Relaxed structures: amorphous SiO2/HfO2 with an oxide layer of 75% Na and 25% Nb

Each slab has the added oxide between SiO2 below and HfO2 above. Learned potentials melted, quenched and relaxed it. DFT then relaxed only its middle, for up to 12 steps.

A slab (Hf24Na6Nb2O104Si24), relaxed in r2SCAN:
160
Lattice="10.5 0 0 0 10.5 0 0 0 28" pbc="T T F"
O 3.55 8.438 5.016
O 6.117 7.909 5.078
O 8.722 7.001 5.249
O 0.806 8.001 5.21
O 2.307 5.9 5.457
Si 2.321 7.546 5.638
O 5.354 0.035 5.675
O 6.654 5.325 5.718
Si 4.986 8.916 5.703
Si 7.18 6.887 5.808
O 6.625 2.439 6.08
Si 10.06 7.42 6.114
O 7.717 10.283 6.544
Si 6.469 0.862 6.6
O 0.992 3.598 6.651
Si 6.401 3.985 6.661
Si 1.484 5.181 6.706
O 0.138 6.085 6.875
O 4.889 4.062 7.23
O 9.618 8.591 7.166
O 7.299 7.582 7.294
O 2.421 7.739 7.253
O 4.834 8.659 7.309
Si 8.091 9.01 7.531
O 7.447 4.266 7.86
O 2.571 5.163 7.931
Si 1.266 2.675 7.986
O 0.709 1.144 8.098
Si 3.432 8.661 8.103
O 2.777 10.134 8.096
O 6.251 1.048 8.225
O 2.889 2.609 8.177
Si 3.678 4.028 8.297
O 7.795 9.58 9.049
Si 1.378 10.388 8.99
O 0.465 3.545 9.09
Si 7.342 4.891 9.343
O 3.784 7.53 9.322
O 0.565 9.075 9.289
O 6.321 6.157 9.394
Na 1.346 6.967 9.517
Si 6.532 0.116 9.556
O 4.159 4.768 9.687
O 8.902 5.166 9.797
Si 4.768 6.311 9.911
O 5.296 9.868 10.11
O 6.763 3.729 10.318
Si 9.994 4.016 10.262
O 1.844 0.418 10.477
O 7.165 1.128 10.752
O 9.161 2.787 10.884
Na 9.28 9.149 10.854
Si 7.574 2.628 11.188
O 0.53 4.651 11.312
O 4.824 6.662 11.473
Na 4.126 8.886 11.571
Si 1.579 0.022 12.046
O 2.421 7.349 12.298
O 0.602 9.166 12.337
O 0.69 1.333 12.507
O 7.315 3.08 12.748
Na 4.297 1.694 12.782
O 2.946 10.35 12.827
Si 0.709 4.942 12.902
Nb 3.833 6.034 13.047
O 0.08 6.45 13.014
O 5.14 4.525 13.052
Si 1.095 7.783 13.136
O 2.253 4.957 13.339
O 7.529 5.803 13.333
O 8.129 8.576 13.351
Si 6.658 4.393 13.571
O 0.095 3.642 13.744
Si 0.84 2.143 13.887
O 2.437 2.401 14.152
Si 7.893 7.132 14.18
O 4.235 7.086 14.351
O 1.251 8.003 14.722
O 7.122 0.509 14.821
Na 3.165 9.368 14.927
Na 8.391 2.449 15.003
O 0.222 1.256 15.057
O 6.805 4.074 15.116
O 6.69 7.829 15.129
Nb 7.944 9.472 15.131
O 9.144 7.317 15.202
Si 3.237 2.513 15.56
O 4.148 3.785 15.694
O 4.162 1.201 15.759
O 9.438 9.756 16.335
Hf 0.262 7.474 16.491
O 2.021 2.508 16.758
Hf 5.74 4.329 16.904
O 9.686 5.641 16.881
O 1.629 5.914 16.926
O 4.488 6.037 16.937
O 4.421 9.28 16.876
O 9.684 2.546 16.993
O 6.981 5.984 17.024
O 1.473 9.406 16.978
O 6.977 9.45 16.957
Hf 5.608 0.562 17.104
Hf 0.36 0.671 17.053
O 6.647 2.35 17.073
Hf 5.658 7.622 17.256
Hf 0.345 4.179 17.433
O 9.474 7.785 18.194
O 4.239 4.001 18.422
Hf 8.358 5.933 18.445
Hf 3.057 5.969 18.399
Hf 2.945 9.31 18.418
O 4.223 0.775 18.524
Hf 8.193 2.442 18.475
Hf 8.345 9.431 18.506
O 9.46 0.615 18.558
Hf 3.08 2.419 18.602
O 1.641 0.765 18.824
O 6.965 4.187 18.842
O 4.226 7.677 18.761
O 6.922 0.621 18.913
O 1.712 4.139 18.939
O 9.477 4.173 18.896
O 1.748 7.651 18.919
O 6.966 7.721 18.92
O 2.827 2.432 20.577
O 8.076 2.429 20.575
O 2.828 5.921 20.575
O 8.076 5.926 20.575
O 2.83 9.421 20.571
O 8.083 9.423 20.575
O 0.297 2.424 20.766
O 5.548 2.426 20.769
O 0.298 5.923 20.766
O 5.549 5.924 20.771
O 0.303 9.424 20.773
O 5.553 9.422 20.763
Hf 1.414 0.676 21.056
Hf 6.666 0.676 21.051
Hf 1.417 4.175 21.058
Hf 6.666 4.175 21.058
Hf 1.417 7.673 21.053
Hf 6.669 7.673 21.057
Hf 4.079 2.424 22.162
Hf 9.328 2.424 22.16
Hf 4.08 5.922 22.163
Hf 9.331 5.923 22.16
Hf 4.082 9.422 22.155
Hf 9.329 9.423 22.162
O 2.783 0.677 22.527
O 8.03 0.678 22.528
O 2.784 4.181 22.536
O 8.035 4.181 22.533
O 2.786 7.675 22.525
O 8.037 7.676 22.532
O 5.224 0.671 22.576
O 10.473 0.676 22.585
O 5.228 4.171 22.587
O 10.478 4.172 22.583
O 5.229 7.676 22.584
O 10.479 7.672 22.583

A slab (Hf24Na6Nb2O104Si24), relaxed in r2SCAN:
160
Lattice="10.5 0 0 0 10.5 0 0 0 28" pbc="T T F"
O 10.174 3.996 5.029
O 0.719 6.55 5.097
O 10.313 9.225 5.19
O 7.575 3.194 5.331
O 9.475 1.37 5.42
O 2.319 4.42 5.407
O 6.128 1.006 5.507
Si 9.132 2.937 5.738
O 4.923 3.544 5.682
Si 0.816 5 5.661
Si 0.765 8.012 5.801
O 4.152 6.164 5.95
O 2.261 8.677 5.861
Si 6.217 2.586 6.008
Si 10.264 0.127 6.074
O 5.412 8.695 6.084
Si 3.755 4.588 6.18
O 3.888 0.28 6.26
O 1.303 0.606 6.29
Si 5.433 10.312 6.401
Si 2.505 10.096 6.663
Si 4.936 7.294 6.826
O 9.269 3.171 7.342
O 0.504 5.069 7.259
O 6.242 6.45 7.273
O 0.287 7.834 7.345
O 9.679 10.195 7.537
O 6.409 2.52 7.633
O 3.454 4.271 7.744
O 8.171 8.088 7.695
O 6.099 10.469 7.884
Si 9.75 4.507 8.127
O 4.032 7.667 8.13
Si 9.619 8.668 8.095
O 8.523 5.543 8.253
Si 7.463 6.754 8.266
O 2.544 9.824 8.255
Si 6.594 1.3 8.695
Si 3.016 8.513 9.102
O 8.072 1.032 9.318
Si 3.208 4.014 9.316
O 2.156 2.764 9.459
O 10.197 3.928 9.556
O 6.893 7.02 9.72
O 1.758 7.655 9.747
O 9.597 9.207 9.67
O 5.613 1.582 9.919
O 0.063 1.286 9.984
Na 7.796 4.04 10.043
O 2.43 5.247 9.963
O 4.603 3.869 10.115
Si 9.279 0.277 10.165
Si 0.706 2.747 10.188
O 3.88 8.984 10.367
Si 1.893 6.445 10.876
Si 5.299 2.707 11.061
Si 6.861 7.048 11.342
O 0.86 3.234 11.738
O 6.693 3.174 11.734
O 6.704 5.503 11.731
O 0.616 5.864 11.716
O 8.983 0.275 11.752
Si 4.036 8.244 11.814
O 3.041 6.958 11.898
O 8.218 7.714 11.895
O 5.583 7.816 11.924
O 4.201 2.196 12.111
O 8.98 4.203 12.096
O 6.47 0.491 12.352
Si 0.038 4.489 12.474
Si 7.452 4.412 12.74
O 3.702 9.317 12.931
Si 7.933 0.448 13.007
Hf 4.647 0.52 13.196
Na 2.519 3.082 13.591
O 8.027 5.834 13.763
Nb 8.603 7.718 13.807
O 0.331 4.367 14.045
O 8.009 9.598 13.96
O 8.353 1.563 14.104
O 7.014 3.783 14.197
O 10.3 7.729 14.185
O 3.35 1.204 14.574
O 5.696 0.232 14.86
O 4.984 5.355 14.898
O 7.386 7.608 15.401
Hf 6.955 5.555 15.535
O 2.448 4.315 15.743
Hf 7.826 2.591 15.76
Na 0.772 8.991 15.86
Hf 7.134 9.688 16.048
Hf 0.428 4.267 16.143
Hf 4.176 0.583 16.225
O 8.658 4.639 16.255
Nb 4.252 4.492 16.352
O 9.115 9.608 16.545
O 9.76 2.465 16.635
O 6.151 3.82 16.606
O 5.128 9.046 16.57
O 7.032 1.125 16.826
O 2.654 10.025 16.813
O 3.921 2.446 17
O 0.164 5.89 17.21
O 4.31 6.03 17.386
O 6.977 6.216 17.643
O 1.234 3.495 17.997
Hf 5.437 7.735 17.955
O 7.1 9.003 18.089
Hf 8.912 5.78 18.187
O 0.658 8.802 18.304
Hf 9.199 9.309 18.459
Hf 10.176 2.278 18.61
Na 2.202 5.995 18.642
Hf 2.866 2.458 18.748
Hf 2.325 9.675 18.742
O 1.249 1.027 18.867
O 9.127 4.044 19.149
Na 6.142 4.359 19.077
O 3.825 8.081 19.098
O 3.873 0.68 19.175
Na 6.534 0.658 19.157
O 9.03 0.701 19.196
O 9.08 7.447 19.225
O 3.855 4.065 19.256
O 2.451 2.428 20.878
O 7.702 2.43 20.882
O 2.442 5.913 20.881
O 7.692 5.914 20.883
O 2.449 9.417 20.88
O 7.702 9.417 20.881
O 4.976 2.423 21.075
O 10.225 2.419 21.073
O 4.968 5.922 21.082
O 10.219 5.916 21.077
O 4.972 9.418 21.076
O 10.226 9.414 21.069
Hf 3.861 0.672 21.364
Hf 9.112 0.666 21.363
Hf 3.855 4.17 21.368
Hf 9.102 4.166 21.368
Hf 3.855 7.669 21.368
Hf 9.107 7.665 21.365
Hf 1.193 2.419 22.46
Hf 6.444 2.422 22.465
Hf 1.188 5.914 22.464
Hf 6.439 5.919 22.468
Hf 1.192 9.414 22.46
Hf 6.442 9.419 22.462
O 2.483 0.671 22.829
O 7.735 0.671 22.829
O 2.479 4.168 22.838
O 7.729 4.17 22.844
O 2.48 7.667 22.835
O 7.732 7.667 22.834
O 0.044 0.664 22.888
O 5.295 0.67 22.89
O 0.038 4.166 22.894
O 5.288 4.17 22.897
O 0.041 7.667 22.893
O 5.29 7.674 22.898

A slab (Hf24Na6Nb2O104Si24), relaxed in r2SCAN:
160
Lattice="10.5 0 0 0 10.5 0 0 0 29" pbc="T T F"
O 3.506 0.895 5.419
O 6.03 0.002 5.546
O 8.492 1.073 5.647
O 0.724 1.404 5.569
O 3.828 8.836 5.858
Si 4.524 10.298 6.082
Si 2.151 1.126 6.302
Si 9.848 1.529 6.426
O 1.508 7.546 6.419
Si 7.138 0.727 6.492
O 4.62 3.964 6.531
O 7.426 4.479 6.475
O 1.972 4.996 6.628
O 9.909 5.659 6.709
O 9.697 3.078 6.833
Si 2.565 8.672 6.902
O 1.912 10.171 7.024
O 6.497 2.115 7.062
Si 6.124 3.7 7.134
Si 0.924 6.165 7.093
O 2.488 2.455 7.198
Si 3.104 3.962 7.198
Si 8.919 4.444 7.181
O 4.598 0.019 7.72
O 9.974 0.565 7.739
O 7.571 10.186 7.675
O 3.237 8.404 8.377
Si 8.942 10.105 8.557
O 6.092 4.233 8.677
O 3.309 4.565 8.663
O 0.801 6.593 8.662
O 8.658 4.427 8.8
O 9.435 8.549 8.792
Si 4.135 9.627 9.005
Si 4.727 4.823 9.438
O 7.215 6.781 9.612
Si 10.452 7.557 9.625
O 4.724 6.411 9.661
O 5.47 8.928 9.663
Si 8.289 5.59 9.955
O 8.693 0.184 10.07
O 3.171 10.172 10.184
Si 5.847 7.412 10.26
O 9.574 6.473 10.45
O 1.01 8.414 10.5
O 4.739 4.119 10.853
O 7.716 4.772 11.206
Si 2.252 9.191 11.196
Si 8.467 0.654 11.605
O 8.096 2.22 11.591
Na 5.189 10.059 11.638
O 5.82 7.527 11.86
O 4.858 1.636 11.956
O 3.304 8.315 12.018
Si 4.807 3.181 12.137
O 1.632 10.258 12.209
Si 7.722 3.613 12.314
O 7.232 10.367 12.322
O 9.677 0.29 12.6
O 3.381 3.544 12.927
O 6.205 3.618 12.982
Na 3.108 1.235 13.077
O 0.855 5.032 13.207
Si 0.573 0.13 13.391
O 8.875 3.904 13.408
Hf 4.484 7.54 13.485
Si 2.408 4.629 13.68
O 8.918 6.455 13.65
O 3.343 5.945 13.774
O 1.156 1.53 13.898
Si 9.851 5.106 13.909
Si 7.043 10.137 13.937
O 5.469 9.637 14.096
O 7.979 8.865 14.319
O 6.222 6.862 14.495
Si 7.787 7.268 14.505
O 0.645 9.547 14.607
O 7.302 0.961 14.82
O 3.417 8.49 15.029
Na 5.631 2.672 15.071
O 2.144 3.889 15.118
O 3.514 1.101 15.407
O 10.049 5.004 15.513
O 9.995 1.973 15.794
Hf 1.432 1.794 15.911
Nb 4.403 10.042 15.877
O 8.295 7.01 16.086
Hf 1.541 8.839 16.287
Hf 8.337 1.499 16.59
O 1.515 6.913 16.558
Hf 1.505 4.982 16.719
O 7.75 3.409 16.845
Na 5.029 6.452 17.041
O 5.743 10.41 16.994
O 1.272 0.246 17.189
Hf 8.657 5.217 17.166
O 8.267 10.087 17.174
O 3.318 9.364 17.356
O 1.569 3.006 17.534
O 3.354 4.923 17.562
Nb 8.521 8.239 17.65
O 10.444 8.713 17.703
O 10.41 4.761 18.004
O 6.758 5.289 17.985
O 6.707 8.29 18.16
O 9.558 1.547 18.381
O 3.915 1.688 18.412
O 6.924 1.613 18.46
O 8.876 6.706 18.638
Hf 3.28 3.482 18.918
Hf 6.851 3.528 18.93
Hf 6.718 10.219 18.962
Hf 0.024 10.39 19.038
Hf 3.149 0.075 19.21
Hf 0.081 3.049 19.203
O 1.397 1.408 19.602
Na 0.47 6.779 19.578
O 8.625 9.484 19.624
O 8.652 3.811 19.706
O 5.074 3.909 19.735
Na 6.66 6.754 19.687
O 1.613 9.283 19.732
O 4.949 9.695 19.723
O 1.651 4.171 19.831
O 3.336 0.208 21.38
O 6.84 0.209 21.381
O 10.341 0.21 21.376
O 3.327 5.459 21.372
O 6.832 5.458 21.368
O 10.342 5.459 21.372
O 3.339 2.932 21.572
O 6.843 2.933 21.57
O 10.341 2.932 21.574
O 3.335 8.183 21.573
O 6.836 8.183 21.564
O 10.335 8.184 21.567
Hf 1.59 4.05 21.86
Hf 5.089 4.048 21.854
Hf 8.593 4.047 21.857
Hf 1.585 9.3 21.86
Hf 5.087 9.3 21.864
Hf 8.587 9.3 21.86
Hf 3.34 1.463 22.963
Hf 6.842 1.466 22.963
Hf 10.341 1.461 22.964
Hf 3.333 6.71 22.957
Hf 6.834 6.713 22.953
Hf 10.335 6.714 22.957
O 1.588 0.169 23.335
O 5.09 0.17 23.337
O 8.594 0.17 23.333
O 1.586 5.42 23.334
O 5.082 5.419 23.323
O 8.586 5.422 23.324
O 1.592 2.612 23.39
O 5.093 2.612 23.383
O 8.591 2.613 23.39
O 1.582 7.863 23.387
O 5.087 7.86 23.385
O 8.583 7.862 23.384

A slab (Hf24Na6Nb2O104Si24), relaxed in r2SCAN:
160
Lattice="10.5 0 0 0 10.5 0 0 0 28" pbc="T T F"
O 3.889 1.062 5.235
O 4.682 3.587 5.15
O 5.248 6.187 5.228
O 7.399 4.626 5.262
O 4.439 8.883 5.325
O 2.062 2.992 5.587
Si 5.783 4.693 5.646
O 0.279 1.008 5.667
O 9.86 3.636 5.839
Si 3.622 2.554 5.874
O 8.658 9.953 5.923
O 9.553 6.292 5.997
Si 5.192 7.603 6.023
Si 4.602 10.347 6.032
O 6.201 0.14 6.199
Si 0.587 2.57 6.159
Si 8.778 4.847 6.163
O 6.732 8.081 6.3
O 0.325 8.695 6.434
Si 10.162 10.208 6.464
Si 7.301 9.563 6.702
Si 10.303 7.266 7.088
O 5.727 4.439 7.238
O 4.367 7.405 7.393
O 3.867 2.398 7.493
O 4.069 10.345 7.577
O 8.222 4.952 7.71
O 1.017 6.368 7.704
O 0.714 2.523 7.775
O 10.142 0.188 8.019
O 9.318 7.638 8.332
O 7.586 9.566 8.305
Si 6.739 4.906 8.396
Si 4.22 1.172 8.519
Si 10.347 1.604 8.786
Si 4.479 6.776 8.866
O 3.255 5.681 8.992
O 5.99 6.185 9.049
O 8.896 2.27 9.104
O 5.665 1.375 9.221
Si 1.672 6.08 9.189
Si 8.515 8.653 9.316
O 6.845 3.902 9.642
O 3.162 1.106 9.715
O 0.831 4.912 9.972
O 4.29 7.876 10.005
O 1.705 7.427 10.107
O 0.621 1.48 10.165
Si 8.072 3.053 10.25
O 9.53 9.504 10.294
O 7.644 7.852 10.451
Si 6.074 1.004 10.751
O 6.421 9.965 10.794
O 8.986 4.138 11.03
Si 2.98 7.979 10.991
Si 3.284 0.582 11.243
O 7.306 1.971 11.217
O 2.809 9.563 11.236
Si 0.046 4.556 11.364
O 4.764 1.101 11.739
Si 6.99 8.737 11.7
Si 0.758 1.659 11.759
Na 6.556 5.895 11.927
Si 9.663 9.582 11.919
O 0.565 3.208 12.113
O 2.265 1.34 12.231
O 3.227 7.171 12.329
O 10.258 0.533 12.36
O 0.277 5.748 12.403
O 5.921 8.043 12.61
O 10.486 8.378 12.615
O 8.162 9.53 12.556
O 8.374 6.626 12.921
Si 9.885 6.913 13.195
Hf 4.3 7.777 13.94
Na 4.364 1.134 14.107
O 5.742 5.536 14.087
O 3.684 9.516 14.068
O 3.568 3.567 14.222
Na 8.148 0.548 14.347
Na 1.637 4.948 14.417
Na 8.121 4.853 14.441
Na 1.371 9.698 14.661
O 10.284 6.844 14.762
O 6.262 2.616 14.894
O 10.089 3.844 14.946
Nb 5.045 4.108 15.032
O 10.175 0.984 15.125
O 3.003 6.785 15.075
Nb 10.196 2.482 16.096
O 7.624 0.088 16.487
O 1.579 2.858 16.646
O 5.026 8.007 16.583
O 1.838 0.168 16.659
O 4.77 0.44 16.739
O 8.308 2.7 16.73
O 4.928 5.436 16.701
O 8.185 5.49 16.691
O 4.642 2.936 16.773
O 1.386 5.502 16.789
Hf 10.084 6.61 16.75
Hf 6.496 1.718 16.924
Hf 3 6.888 17.026
Hf 3.095 1.622 17.244
Hf 6.677 6.935 17.235
O 1.009 7.99 17.172
O 8.582 7.982 17.158
O 10.142 3.138 18.247
Hf 4.88 9.505 18.192
Hf 1.426 9.625 18.247
Hf 8.197 9.72 18.175
Hf 1.362 4.202 18.322
Hf 8.355 4.164 18.271
O 6.55 3.152 18.447
Hf 4.788 4.242 18.381
O 3.182 8.421 18.366
O 6.564 8.408 18.586
O 10.059 10.448 18.631
O 6.546 0.473 18.747
O 3.063 3.081 18.718
O 3.141 5.644 18.722
O 10.029 5.659 18.688
O 3.119 0.388 18.834
O 6.537 5.678 18.777
O 1.323 4.473 20.421
O 4.822 4.472 20.42
O 8.317 4.474 20.423
O 1.333 9.723 20.417
O 4.834 9.722 20.422
O 8.328 9.725 20.418
O 1.325 1.752 20.611
O 4.827 1.751 20.618
O 8.326 1.755 20.614
O 1.327 7.001 20.615
O 4.829 7.002 20.617
O 8.328 7.002 20.616
Hf 3.076 0.638 20.901
Hf 6.577 0.638 20.904
Hf 10.075 0.639 20.896
Hf 3.077 5.888 20.902
Hf 6.576 5.887 20.905
Hf 10.076 5.888 20.903
Hf 1.323 3.224 22.004
Hf 4.823 3.226 22.006
Hf 8.323 3.224 22.008
Hf 1.33 8.476 22.003
Hf 4.831 8.475 22.007
Hf 8.33 8.475 22.004
O 3.071 2.08 22.426
O 6.575 2.077 22.432
O 10.075 2.077 22.428
O 3.072 4.523 22.378
O 6.566 4.52 22.381
O 10.068 4.52 22.377
O 3.078 7.332 22.426
O 6.58 7.328 22.432
O 10.08 7.329 22.431
O 3.081 9.774 22.378
O 6.582 9.771 22.38
O 10.079 9.771 22.37

A slab (Hf24Na6Nb2O104Si24), relaxed in r2SCAN:
160
Lattice="10.5 0 0 0 10.5 0 0 0 29" pbc="T T F"
O 6.951 3.549 5.486
O 6.337 0.711 5.556
O 8.089 6.135 5.812
O 4.456 2.57 5.857
O 9.718 8.455 5.869
Si 6.037 2.273 5.998
O 7.079 8.586 6.038
O 1.895 8.942 6.021
O 0.237 0.528 6.163
Si 8.378 7.651 6.404
O 2.039 2.406 6.494
Si 7.242 4.876 6.459
O 3.613 6.975 6.548
Si 0.393 9.435 6.462
O 4.548 9.423 6.528
Si 6.135 9.835 6.478
O 5.799 5.492 6.852
Si 3.227 8.515 6.875
O 9.952 2.892 6.984
Si 0.662 1.818 7.069
Si 3.451 2.865 7.113
O 3.433 4.455 7.395
Si 4.321 5.8 7.418
O 6.229 2.314 7.596
O 8.01 4.345 7.803
O 8.595 7.397 7.991
O 6.647 10.227 7.975
O 0.296 9.447 8.075
Si 8.977 3.139 8.267
O 2.76 8.645 8.45
O 3.767 2.085 8.53
Si 6.831 1.205 8.596
O 0.946 1.65 8.68
O 8.358 1.677 8.698
O 4.397 6.359 8.915
Si 1.286 8.733 9.137
O 0.512 7.299 9.314
Si 9.363 7.467 9.387
O 9.776 3.383 9.675
O 6.005 1.54 9.946
Si 4.475 2.296 10
Si 0.661 2.517 10.011
O 4.858 3.928 9.991
O 8.883 6.184 10.212
O 8.944 8.804 10.235
O 1.679 3.711 10.348
Si 4.495 5.46 10.326
O 1.425 9.516 10.522
Na 7.578 2.984 11.023
O 3.648 1.804 11.206
O 3.096 5.633 11.223
O 0.618 1.487 11.265
O 5.689 5.997 11.324
Si 1.765 4.721 11.614
Si 0.967 10.456 11.742
O 0.377 5.554 11.764
Si 9.358 6.075 11.764
Si 8.839 8.964 11.871
O 8.158 5.184 12.35
O 7.329 9.381 12.277
O 10.018 9.991 12.341
O 9.266 7.524 12.479
Si 6.547 5.333 12.596
O 6.14 3.788 12.818
O 8.58 2.442 12.9
O 2.1 10.404 12.895
O 1.832 3.922 13.023
Na 4.134 7.031 13.134
Na 4.085 2.65 13.15
O 4.717 9.396 13.268
O 6.18 1.012 13.377
Na 0.189 2.296 13.515
Si 6.305 9.909 13.466
O 6.183 6.195 13.906
Si 3.272 9.892 13.943
Nb 7.266 2.461 14.091
O 3.743 4.946 14.257
O 2.709 8.479 14.544
O 1.051 6.444 14.558
Nb 1.913 4.707 14.919
O 6.96 9.474 14.863
O 3.466 0.522 15.05
O 5.281 2.862 15.163
O 0.19 3.788 15.23
O 7.56 4.061 15.272
Hf 5.517 4.848 15.32
O 8.239 1.525 15.493
Si 1.887 7.46 15.52
O 2.704 3.485 16.205
O 2.853 6.284 16.18
Hf 4.194 1.811 16.501
Hf 9.14 3.203 16.528
Hf 7.542 10.197 16.639
O 1.275 8.086 16.858
O 5.8 0.771 17.135
O 5.643 5.567 17.131
Na 7.62 6.692 17.29
O 9.28 9.575 17.326
O 0.168 2.246 17.521
O 6.6 8.722 17.593
O 0.87 5.177 17.722
Na 2.096 9.997 17.839
O 8.745 4.536 17.909
O 2.837 1.572 17.974
O 4.992 3.051 17.989
O 8.127 1.854 18.092
Hf 1.895 3.311 18.125
Hf 2.289 6.699 18.196
O 3.578 8.213 18.487
O 3.219 4.955 18.825
Hf 6.288 1.774 18.925
Hf 5.23 4.937 19.007
O 8.893 7.057 19.075
Hf 5.376 8.611 19.126
Hf 9.972 5.416 19.204
Hf 9.675 8.896 19.203
Hf 9.86 1.436 19.293
O 0.673 10.42 19.532
O 0.922 7.01 19.645
O 0.587 3.387 19.729
O 5.974 6.789 19.665
O 5.879 10.477 19.732
O 6.505 3.591 19.801
O 8.605 10.422 19.762
O 10.108 1.696 21.348
O 10.108 5.197 21.349
O 10.109 8.696 21.35
O 4.857 1.697 21.354
O 4.858 5.196 21.355
O 4.859 8.696 21.354
O 2.136 1.692 21.549
O 7.384 1.692 21.55
O 2.136 5.192 21.548
O 7.384 5.193 21.549
O 2.137 8.692 21.546
O 7.386 8.691 21.55
Hf 1.023 3.442 21.832
Hf 6.272 3.442 21.838
Hf 1.023 6.942 21.832
Hf 6.272 6.942 21.838
Hf 1.024 10.441 21.833
Hf 6.273 10.441 21.839
Hf 3.608 1.69 22.939
Hf 8.861 1.691 22.933
Hf 3.608 5.191 22.938
Hf 8.86 5.191 22.934
Hf 3.608 8.69 22.937
Hf 8.861 8.69 22.936
O 4.904 3.443 23.312
O 10.155 3.443 23.305
O 4.904 6.944 23.312
O 10.156 6.944 23.307
O 4.904 10.443 23.311
O 10.155 10.445 23.306
O 2.463 3.442 23.36
O 7.715 3.442 23.36
O 2.462 6.941 23.36
O 7.715 6.941 23.363
O 2.463 10.441 23.361
O 7.715 10.441 23.362

A slab (Hf24Na6Nb2O104Si24), relaxed in r2SCAN:
160
Lattice="10.5 0 0 0 10.5 0 0 0 29" pbc="T T F"
O 7.549 8.555 5.402
O 10.416 8.448 5.538
O 9.002 6.321 5.583
O 5.518 10.246 5.746
O 6.22 2.295 5.933
Si 8.935 7.883 5.943
O 3.552 1.296 6.043
O 8.865 1.651 6.126
O 2.024 6.709 6.195
O 2.268 9.375 6.155
O 0.997 1.225 6.271
O 0.493 4.634 6.341
Si 5.123 1.172 6.423
O 8.237 4.099 6.393
Si 1.264 8.144 6.442
Si 6.49 9.203 6.48
Si 7.66 2.62 6.645
Si 9.44 5.14 6.611
Si 2.34 0.419 6.677
Si 10.136 1.412 7.096
Si 1.809 5.321 7.062
O 5.609 8.139 7.336
O 3.163 4.462 7.364
O 7.305 10.165 7.529
O 8.773 8.165 7.551
O 9.89 0.076 7.975
O 0.75 8.021 7.991
O 5.156 1.197 8.061
O 10.246 2.674 8.125
O 9.471 5.821 8.089
O 7.465 2.416 8.249
O 2.434 0.303 8.287
Si 8.641 9.618 8.253
O 1.423 5.681 8.615
O 5.323 3.706 8.761
Si 4.047 4.688 8.756
O 4.529 6.225 8.767
Si 0.167 6.698 8.787
Si 5.025 7.752 8.812
Si 6.013 2.256 8.958
O 3.753 8.69 9.228
Si 3.016 10.064 9.602
Si 10.201 2.925 9.776
O 8.426 9.213 9.822
O 6.179 7.888 9.905
O 3.299 4.425 10.177
O 1.26 2.877 10.252
O 9.493 4.326 10.295
O 10.437 6.871 10.344
O 4.211 0.283 10.381
O 9.357 1.673 10.447
O 6.058 1.98 10.537
O 1.775 10.037 10.623
Si 7.522 8.177 10.729
Si 9.494 5.772 11.118
Si 2.478 3.457 11.168
O 8.118 6.699 11.16
Si 4.808 1.352 11.378
O 3.578 2.349 11.746
Si 9.521 0.847 11.844
O 10.148 9.803 11.966
O 7.096 8.994 12.068
Si 1.213 10.423 12.098
O 0.467 1.435 12.407
O 1.904 4.023 12.566
O 10.107 5.471 12.556
O 5.479 0.659 12.671
O 8.15 0.854 12.703
Si 6.876 10.333 13.002
O 2.224 10.216 13.277
O 2.502 6.336 13.663
Na 2.052 2.008 13.933
Nb 1.019 5.197 13.902
Na 1.493 8.366 14.087
Na 6.923 7.546 14.425
O 6.754 9.87 14.499
O 0.088 6.72 14.712
O 0.064 3.739 14.858
O 5.266 6.149 14.939
Na 4.415 10.163 14.937
Nb 3.593 6.522 15.366
O 3.308 8.309 15.418
Na 8.658 10.473 15.47
O 2.181 5.06 15.781
O 1.397 1.868 16.099
O 8.148 5.286 16.137
Si 0.058 2.786 16.183
Hf 9.544 6.617 16.342
O 8.517 8.28 16.294
O 9.132 2.025 16.515
O 4.002 0.235 17.372
O 0.403 3.735 17.532
O 3.561 6.495 17.453
Na 2.491 8.628 17.523
O 0.708 6.74 17.605
O 6.056 3.347 17.685
Hf 2.482 1.372 17.843
Hf 7.143 5.121 17.837
O 6.145 6.965 17.756
O 1.122 10.368 17.779
O 6.834 10.439 17.803
O 3.192 3.325 17.855
Hf 2.179 5.076 17.887
Hf 7.552 1.893 18.087
Hf 7.49 8.495 18.081
O 8.629 6.527 18.442
O 8.39 3.763 18.743
O 9.18 8.882 19.076
O 9.129 1.4 19.234
Hf 5.009 10.389 19.178
Hf 4.712 3.38 19.33
Hf 4.736 6.887 19.275
O 3.915 8.697 19.28
Hf 0.007 10.365 19.341
Hf 10.181 3.25 19.383
Hf 10.335 7.079 19.386
O 3.569 5.157 19.549
O 3.797 1.522 19.555
O 1.113 1.735 19.689
O 6.336 1.717 19.746
O 0.769 5.124 19.706
O 6.147 5.152 19.735
O 6.38 8.649 19.799
O 1.067 8.601 19.856
O 5.11 3.402 21.446
O 10.363 3.405 21.436
O 5.112 6.899 21.446
O 10.363 6.898 21.436
O 5.115 10.399 21.444
O 10.366 10.398 21.436
O 2.39 3.394 21.638
O 7.637 3.398 21.641
O 2.39 6.894 21.64
O 7.639 6.897 21.642
O 2.393 10.394 21.635
O 7.64 10.397 21.637
Hf 1.28 1.643 21.92
Hf 6.527 1.646 21.93
Hf 1.277 5.144 21.923
Hf 6.525 5.148 21.931
Hf 1.28 8.643 21.921
Hf 6.528 8.647 21.929
Hf 3.861 3.393 23.03
Hf 9.115 3.397 23.024
Hf 3.862 6.893 23.03
Hf 9.116 6.895 23.025
Hf 3.862 10.393 23.027
Hf 9.116 10.395 23.022
O 5.158 1.647 23.401
O 10.41 1.649 23.39
O 5.156 5.148 23.404
O 10.409 5.149 23.397
O 5.158 8.646 23.401
O 10.41 8.645 23.392
O 2.716 1.642 23.451
O 7.971 1.646 23.451
O 2.715 5.141 23.453
O 7.968 5.147 23.454
O 2.716 8.645 23.452
O 7.97 8.648 23.452
